Relaxed point defects in HgO2Ba2Cl2 (Cmce)

Each is one defect in a periodic cell, named by the atoms that it adds and removes. Nearby atoms may have rearranged, and its site needn't be the most stable one. Unless it was free, the lattice is the bulk crystal's, which may come from another functional.

One O vacancy (Ba16Cl16Hg8O15, charge +2), loosely relaxed in r2SCAN:
55
Lattice="-8.2669 3.1279 6.4781 8.2669 -3.1279 6.4781 8.2669 9.3836 0" pbc="T T T"
Hg 8.27 9.337 0.151
O 8.299 8.384 2.189
Hg 8.269 6.457 3.05
Hg -0.006 2.97 3.116
Ba 6.408 3.163 3.071
Ba 1.9 6.176 3.133
Cl 5.195 6.28 3.136
Cl 3.093 3.115 3.156
Cl 5.258 -0.007 3.325
Cl 3.069 9.311 3.295
Cl -3.123 3.041 3.432
Ba 2.049 -0.012 3.555
Ba 6.281 9.362 3.553
O 8.219 4.734 4.156
O -0.073 7.515 4.179
O 0.056 1.502 4.499
O 8.303 1.692 5.029
O -0.075 4.543 5.106
O 8.301 7.747 5.318
Hg 8.297 3.28 6.293
Hg -0.022 6.215 6.317
Cl 3.058 6.21 6.348
Ba -1.93 9.309 6.315
Ba 6.357 0.201 6.388
Ba 10.229 0.17 6.391
Cl 5.142 3.158 6.433
Cl 11.385 3.221 6.416
Ba 6.344 6.212 6.38
Cl -3.108 6.251 6.384
Ba 1.96 9.303 6.44
Ba 1.776 3.117 6.539
Ba 10.255 6.323 6.506
Ba -1.906 3.147 6.573
Cl 13.657 6.402 6.627
Hg 8.248 9.326 6.623
Cl 5.152 9.373 6.612
Cl 3.114 0.045 6.672
Cl -5.318 3.219 6.727
O 8.321 4.893 7.507
O -0.015 7.872 7.542
O -0.138 1.561 7.868
O 8.204 1.27 8.152
O 0 4.524 8.361
O 8.317 7.991 8.719
Ba 6.301 2.973 9.636
Cl 5.138 6.233 9.629
Ba 1.829 6.263 9.582
Cl 3.043 3.079 9.727
Hg 8.237 6.189 9.687
Hg 0.028 3.024 9.839
Cl 3.094 9.39 9.798
Ba 6.357 9.353 9.755
Ba 1.907 -0.08 9.963
O 0.099 1.683 11.557
O 8.345 7.595 11.813

One Cl vacancy (Ba16Cl15Hg8O16, charge -1), loosely relaxed in r2SCAN:
55
Lattice="-8.2669 3.1279 6.4781 8.2669 -3.1279 6.4781 8.2669 9.3836 0" pbc="T T T"
O -0.302 1.747 1.129
O 8.524 7.87 1.993
Ba 6.528 9.548 2.725
Ba 6.349 3.212 3.047
Hg 0.042 3.115 3.217
Hg 8.305 6.253 3.225
Cl 5.21 6.36 3.202
Cl 3.203 9.475 3.321
Ba 1.918 -0.135 3.443
Cl 3.135 3.099 3.363
Ba 2.033 6.25 3.451
O -0.069 1.403 4.36
O 8.135 4.589 4.396
O 0.122 7.651 4.428
O 8.429 1.517 5.284
O 0.071 4.532 5.339
O 8.328 7.685 5.326
Ba 6.406 -0.193 6.121
Ba -1.829 2.992 6.362
Cl 5.166 3.081 6.354
Hg -7.119 3.241 6.401
Cl -3.281 6.061 6.4
Cl 13.315 6.241 6.419
Ba 6.286 6.308 6.361
Ba -2.109 9.397 6.389
Hg -0.009 0.004 6.458
Cl 3.155 -0.001 6.491
Ba 1.987 3.218 6.538
Hg 8.15 3.158 6.474
Hg -0.18 6.215 6.467
Ba 1.55 9.388 6.524
Cl 3.016 6.337 6.613
Cl 11.257 3.231 6.657
Ba 10.06 6.293 6.713
Cl 5.1 9.43 6.733
Ba 10.048 0.182 6.785
O 0.173 1.703 7.584
O -0.444 7.872 7.637
O 7.925 4.8 7.671
O 8.467 7.874 8.499
O 8.579 1.737 8.625
O 0.082 4.828 8.572
Cl -3.176 3.119 9.393
Ba 1.896 0.15 9.577
Cl 3.114 3.148 9.637
Ba 6.494 3.168 9.566
Hg -0.061 3.12 9.671
Cl 5.143 6.123 9.7
Cl 5.162 0.102 9.849
Hg 8.392 6.275 9.808
Ba 1.867 6.165 9.941
Ba 6.406 9.119 9.939
Cl 3.085 9.261 9.942
O -0.201 1.466 10.849
O 7.872 7.652 11.742

One Ba vacancy (Ba15Cl16Hg8O16, charge -2), relaxed in r2SCAN:
55
Lattice="-8.2669 3.1279 6.4781 8.2669 -3.1279 6.4781 8.2669 9.3836 0" pbc="T T T"
Hg 8.221 9.358 0.023
O 0.049 1.66 1.162
O 8.398 8.003 2.176
Ba 6.474 3.131 3.036
Cl 3.154 3.18 3.025
Ba 2.096 0.093 3.12
Hg 0.015 3.062 3.244
Ba 1.858 6.181 3.268
Cl 5.19 6.242 3.255
Hg 8.367 6.272 3.251
Cl 3.132 9.314 3.34
Cl 5.271 0.067 3.421
Ba 6.483 9.367 3.471
O 8.37 4.536 4.321
O 0.297 1.426 4.439
O -0.015 7.688 4.354
O 0.212 4.876 4.993
O 8.306 1.485 5.293
O 7.929 7.712 5.315
Cl 3.035 -0.072 6.377
Ba 10.148 -0.043 6.415
Cl -5.22 3.088 6.418
Cl 5.034 3.103 6.355
Hg -0.064 6.299 6.43
Cl -3.155 6.418 6.41
Ba 6.385 0.012 6.483
Ba 1.477 3.108 6.47
Hg 8.177 3.15 6.455
Cl 11.276 3.206 6.511
Ba 6.164 6.185 6.493
Ba 10.025 6.316 6.487
Cl 13.384 6.262 6.54
Hg 8.177 9.344 6.532
Ba -2.034 9.421 6.463
Ba 1.827 9.397 6.522
Cl 2.996 6.271 6.568
Cl 5.08 9.23 6.596
O 8.145 4.857 7.561
O -0.233 7.934 7.664
O 0.241 1.351 7.979
O 8.179 1.56 8.468
O 0.267 4.826 8.502
O 8.416 7.904 8.578
Cl 5.174 -0.112 9.472
Ba 6.498 9.517 9.61
Ba 1.972 0.047 9.685
Hg 0.055 3.178 9.693
Hg 8.302 6.24 9.718
Cl 5.216 6.284 9.74
Cl 3.172 3.114 9.761
Ba 2.017 6.216 9.784
Cl 3.174 9.415 9.764
Ba 6.397 2.939 9.869
O 0.038 1.565 10.968
O 8.174 7.65 11.866

One Hg vacancy (Ba16Cl16Hg7O16, charge -2), relaxed in r2SCAN:
55
Lattice="-8.2669 3.1279 6.4781 8.2669 -3.1279 6.4781 8.2669 9.3836 0" pbc="T T T"
O -0.242 1.823 1.205
O 8.531 7.883 2.031
Ba 6.601 9.583 2.647
Ba 6.378 3.244 2.979
Cl 5.166 0.078 3.057
Cl 5.236 6.358 3.144
Hg 0.04 3.146 3.222
Cl 3.156 9.387 3.203
Cl 3.12 3.175 3.336
Ba 1.936 6.334 3.316
Hg 8.286 6.276 3.259
Ba 1.948 -0.051 3.388
O -0.159 7.588 4.32
O 0.004 1.415 4.368
O 8.063 4.591 4.39
O 8.481 1.481 5.317
O -0.061 4.506 5.377
O 8.51 7.671 5.382
Ba 6.424 -0.148 6.207
Cl 13.53 6.224 6.245
Ba -2.029 3.026 6.283
Ba 6.468 6.225 6.338
Ba -1.776 9.476 6.259
Cl -3.156 6.205 6.4
Hg 0.007 0.001 6.477
Cl 3.137 0.059 6.458
Cl 5.232 3.141 6.486
Hg 8.35 3.139 6.506
Hg -0.074 6.241 6.454
Cl 3.041 6.245 6.467
Cl 5.139 9.324 6.494
Ba 1.813 3.159 6.62
Cl 11.431 3.173 6.556
Ba 10.049 -0.099 6.694
Cl -5.261 3.155 6.705
Ba 10.306 6.355 6.669
Ba 1.851 9.53 6.748
O -0.228 1.715 7.57
O 8.345 4.874 7.583
O -0.207 7.898 7.643
O 8.412 1.8 8.642
O 0.195 4.797 8.573
O 8.252 7.964 8.58
Ba 6.32 3.053 9.641
Cl 5.141 6.207 9.618
Ba 6.313 9.431 9.565
Hg -0.024 3.106 9.696
Hg 8.219 6.238 9.733
Cl 5.109 -0.005 9.751
Cl 3.028 3.027 9.812
Cl 3.097 9.303 9.896
Ba 1.883 6.14 9.979
Ba 1.661 -0.203 10.305
O -0.27 1.496 10.919
O 8.516 7.556 11.749

One interstitial Cl atom (Ba16Cl17Hg8O16, charge +1), loosely relaxed in r2SCAN:
57
Lattice="-8.2669 3.1279 6.4781 8.2669 -3.1279 6.4781 8.2669 9.3836 0" pbc="T T T"
O 0.023 1.636 1.144
O 8.438 7.865 1.76
Ba 6.401 9.425 2.893
Cl 5.249 6.345 3.073
Hg 8.287 6.26 3.138
Ba 6.228 3.229 3.234
Ba 1.949 -0.065 3.308
Hg -0.009 3.158 3.261
Cl 2.995 3.266 3.326
Ba 1.864 6.345 3.37
Cl 11.176 5.916 3.653
Cl 5.114 0.445 3.844
O -0.11 1.427 4.374
O 8.042 4.701 4.541
O -0.123 7.849 4.514
O 8.436 7.731 4.982
O 8.47 1.532 5.393
O -0.051 4.656 5.379
Cl -5.334 3.538 5.756
Cl 5.297 9.127 5.788
Ba -2.04 3.008 6.208
Ba 6.381 6.227 6.284
Ba -1.896 9.419 6.332
Hg 8.197 9.374 6.3
Cl 3.042 6.31 6.436
Cl 13.5 6.299 6.383
Ba 1.953 9.497 6.394
Cl 2.944 0.05 6.515
Cl -3.066 6.325 6.507
Ba 6.409 0.11 6.562
Ba 10.261 0.085 6.645
Ba 1.838 3.236 6.589
Cl 5.201 3.196 6.589
Hg 8.283 3.193 6.594
Cl 11.352 3.197 6.638
Hg -0.016 6.313 6.603
Ba 10.208 6.309 6.558
O -0.147 1.636 7.572
O -0.014 8.084 7.7
O 8.252 4.901 7.771
Cl -4.179 1.692 8.005
O 8.094 7.883 8.218
O 8.219 1.759 8.626
O -0.067 4.889 8.666
Cl 5.162 -0.011 9.533
Ba 1.696 0.097 9.474
Ba 6.117 9.396 9.542
Hg 8.147 6.31 9.625
Cl 11.201 6.343 9.607
Hg -0.214 3.142 9.725
Cl 2.982 3.14 9.689
Cl 5.161 6.22 9.703
Ba 6.255 3.134 9.812
Ba 1.812 6.12 10.021
O -0.302 1.371 10.762
O 8.276 7.753 11.49
Hg 0.043 0.052 12.758

One interstitial Ba atom (Ba17Cl16Hg8O16, charge +2), loosely relaxed in r2SCAN:
57
Lattice="-8.2669 3.1279 6.4781 8.2669 -3.1279 6.4781 8.2669 9.3836 0" pbc="T T T"
O 8.622 8.095 2.204
Ba 6.482 3.279 2.97
Hg 0.077 2.956 3.09
Cl 3.227 3.182 3.11
Hg 8.381 6.3 3.126
Cl 5.376 0.094 3.159
Ba 2.261 0.057 3.311
Cl 5.29 6.294 3.269
Ba 1.89 6.126 3.363
Cl -3.15 3.234 3.699
Ba 6.726 9.215 3.802
Cl 3.201 9.083 3.888
O 8.443 4.617 4.283
O -0.178 7.738 4.252
O 0.362 1.531 4.51
O 0.173 4.699 5.044
O 8.685 1.651 5.099
O 8.082 7.657 5.484
Cl 13.112 5.803 5.798
Ba 9.878 5.981 6.093
Ba -1.909 9.219 6.098
Ba 6.656 0.211 6.165
Cl 3.255 0.088 6.287
Cl 5.187 3.108 6.272
Cl -3.02 6.237 6.315
Hg 0.05 6.307 6.331
Ba 1.911 3.101 6.391
Hg 8.296 3.165 6.391
Ba 10.39 0.197 6.474
Ba 6.107 6.183 6.454
Cl 3.019 6.289 6.491
Ba -1.754 3.237 6.555
Hg 15.975 6.223 6.742
Hg 8.373 9.294 6.687
Cl 5.236 9.518 6.687
Ba 1.898 9.578 6.723
Cl 11.396 3.125 6.788
Cl -5.233 3.343 6.763
O 7.992 4.755 7.618
O -0.142 7.936 7.584
O 0.075 1.655 7.731
O 6.738 -1.801 7.94
Ba 12.554 7.493 8.137
O 8.257 1.311 8.179
O 0.079 4.693 8.307
O 8.769 8.074 8.757
Ba 6.409 3.088 9.465
Cl 5.223 6.29 9.548
Ba 1.982 6.145 9.613
Cl 3.17 9.421 9.586
Ba 6.49 9.461 9.642
Cl 3.17 3.114 9.697
Hg 0.112 3.157 9.679
Hg 8.436 6.297 9.661
Ba 1.825 0.142 10.366
O -0.04 1.712 11.17
O 8.354 7.929 11.897

One interstitial Hg atom (Ba16Cl16Hg9O16, charge +2), loosely relaxed in r2SCAN:
57
Lattice="-8.2669 3.1279 6.4781 8.2669 -3.1279 6.4781 8.2669 9.3836 0" pbc="T T T"
O 0.353 1.683 1.16
O 8.426 7.954 2.099
Ba 2.056 0.167 3.008
Ba 6.394 3.266 3.073
Cl 5.18 0.106 3.159
Hg 0.024 3.089 3.25
Cl 3.174 3.204 3.188
Hg 8.34 6.241 3.19
Cl 5.172 6.294 3.289
Ba 1.86 6.125 3.353
Cl 3.179 9.306 3.399
Ba 6.613 9.189 3.565
O 0.005 7.709 4.329
O 8.37 4.594 4.393
O 0.225 1.475 4.489
O 8.662 1.509 5.258
O 0.169 4.629 5.259
O 7.866 7.69 5.387
Ba 9.74 6.078 6.243
Cl 3.101 -0.162 6.338
Cl 5.152 2.966 6.322
Cl -5.049 3.16 6.339
Cl -3.005 6.255 6.309
Ba 6.748 0.033 6.362
Ba 1.93 3.075 6.444
Hg 0 6.298 6.435
Ba -1.962 9.354 6.37
Ba 10.438 0.102 6.547
Hg -8.171 3.131 6.524
Hg 8.237 3.101 6.46
Ba -1.763 3.204 6.54
Ba 6.038 6.208 6.505
Cl 13.508 6.254 6.494
Cl 11.36 3.276 6.649
Cl 2.969 6.283 6.582
Hg 8.191 9.329 6.574
Ba 1.827 9.428 6.62
Cl 5.091 9.465 6.565
O 7.871 4.737 7.623
O -0.21 7.952 7.633
O 0.119 1.614 7.729
Hg 12.226 7.709 8.109
O 8.214 1.584 8.489
O -0.033 4.773 8.454
O 8.287 8.006 8.65
Ba 6.369 3.211 9.541
Cl 5.176 -0.069 9.65
Cl 3.097 3.045 9.674
Hg -0.11 3.172 9.701
Cl 5.133 6.288 9.742
Hg 8.292 6.275 9.697
Ba 6.226 9.423 9.652
Ba 1.917 6.099 9.795
Cl 3.081 9.415 9.804
Ba 1.621 0.182 9.937
O -0.315 1.563 10.955
O 8.244 7.733 11.825

O in place of one Cl atom (Ba16Cl15Hg8O17, charge -1), relaxed in r2SCAN:
56
Lattice="-8.2669 3.1279 6.4781 8.2669 -3.1279 6.4781 8.2669 9.3836 0" pbc="T T T"
O -0.078 1.586 1.297
O 8.469 7.822 1.987
Ba 2.146 0.122 2.733
Cl 3.197 3.258 3.023
Ba 1.987 6.337 3.055
Cl 5.284 6.272 3.145
Ba 6.438 3.137 3.204
Hg 8.413 6.206 3.229
Cl 3.247 9.317 3.23
Cl -2.986 2.97 3.349
Hg 0.168 3.139 3.319
Ba 6.665 9.342 3.272
Cl 5.249 0.067 3.404
O 8.32 4.505 4.34
O 0.05 7.655 4.319
O 0.437 1.413 4.385
O 8.05 7.726 5.307
O -0.618 4.488 5.447
O 8.247 1.312 5.455
Cl 5.132 3.099 6.34
Ba 10.213 -0.286 6.384
Cl 11.39 3.252 6.373
Cl 2.948 6.136 6.354
Ba 6.285 6.113 6.384
Cl 13.44 6.335 6.443
Cl 4.982 9.252 6.401
Ba -1.902 9.455 6.415
Ba 1.419 3.045 6.516
Hg 8.304 3.081 6.475
Hg -0.184 6.208 6.473
Cl -3.203 6.423 6.508
Ba 10.134 6.516 6.54
Hg 7.988 9.413 6.469
Ba 1.852 9.453 6.516
Ba 6.327 0.041 6.644
Ba -2.707 3.137 6.56
O -5.407 3.317 6.559
Cl 2.993 0.145 6.863
O 8.344 4.852 7.5
O -0.041 7.951 7.539
O -0.633 1.689 7.619
O 8.571 7.941 8.548
O 0.198 4.863 8.632
O 8.229 1.711 8.683
Cl 5.282 6.264 9.607
Ba 6.568 9.437 9.636
Cl 3.184 3.072 9.745
Hg 0.123 3.162 9.747
Hg 8.371 6.225 9.655
Ba 2.059 6.287 9.705
Cl 3.231 9.457 9.665
Ba 6.38 3.012 9.9
Ba 2.115 -0.154 10.125
O 0.172 1.465 10.876
O 8.276 7.761 11.694
Hg 0.015 0.007 12.942

Cl in place of one O atom (Ba16Cl17Hg8O15, charge +1), loosely relaxed in r2SCAN:
56
Lattice="-8.2669 3.1279 6.4781 8.2669 -3.1279 6.4781 8.2669 9.3836 0" pbc="T T T"
Cl -0.017 1.627 1.303
O 8.253 8.059 2.106
Cl 3.094 3.12 3.048
Cl 5.162 0.033 3.234
Ba 6.372 3.187 3.199
Ba 2.008 6.318 3.208
Cl 5.21 6.259 3.186
Hg 8.278 6.318 3.187
Cl 3.123 9.402 3.19
Ba 1.916 -0.02 3.399
Ba 6.316 9.354 3.385
Hg 0.028 3.334 3.48
O 8.278 4.639 4.372
O 0.038 7.634 4.38
O -0.017 1.543 4.491
O 8.269 7.778 5.255
O 8.226 1.302 5.503
O -0.07 4.448 5.582
Ba 6.103 0.097 6.339
Ba 10.383 0.121 6.351
Cl -5.252 3.147 6.413
Cl 5.115 3.137 6.376
Cl 11.377 3.168 6.383
Cl 3.104 6.209 6.43
Ba 6.374 6.221 6.398
Ba 10.16 6.249 6.42
Cl -3.031 6.253 6.408
Cl 13.501 6.29 6.399
Ba -1.924 9.318 6.444
Ba 1.961 9.276 6.438
Cl 2.99 0.019 6.498
Ba -2.007 3.07 6.543
Hg 8.25 3.073 6.494
Hg 0.003 6.231 6.528
Cl 5.143 9.345 6.465
Hg 8.21 9.386 6.515
Ba 1.835 3.111 6.659
O 8.263 4.819 7.53
O 0.035 7.924 7.656
O -0.136 1.609 7.782
O 8.321 7.892 8.533
O 8.315 1.845 8.741
O 0.048 4.807 8.709
Cl 5.208 0.012 9.585
Cl 5.193 6.29 9.647
Ba 1.942 6.37 9.648
Ba 6.381 9.386 9.605
Ba 1.946 -0.032 9.669
Cl 3.101 3.149 9.724
Ba 6.342 3.206 9.675
Hg 8.293 6.182 9.663
Cl 3.113 9.437 9.672
Hg 0.017 3.11 9.846
O 0.024 1.345 10.911
O 8.298 7.42 11.752
Hg 8.262 9.161 12.774
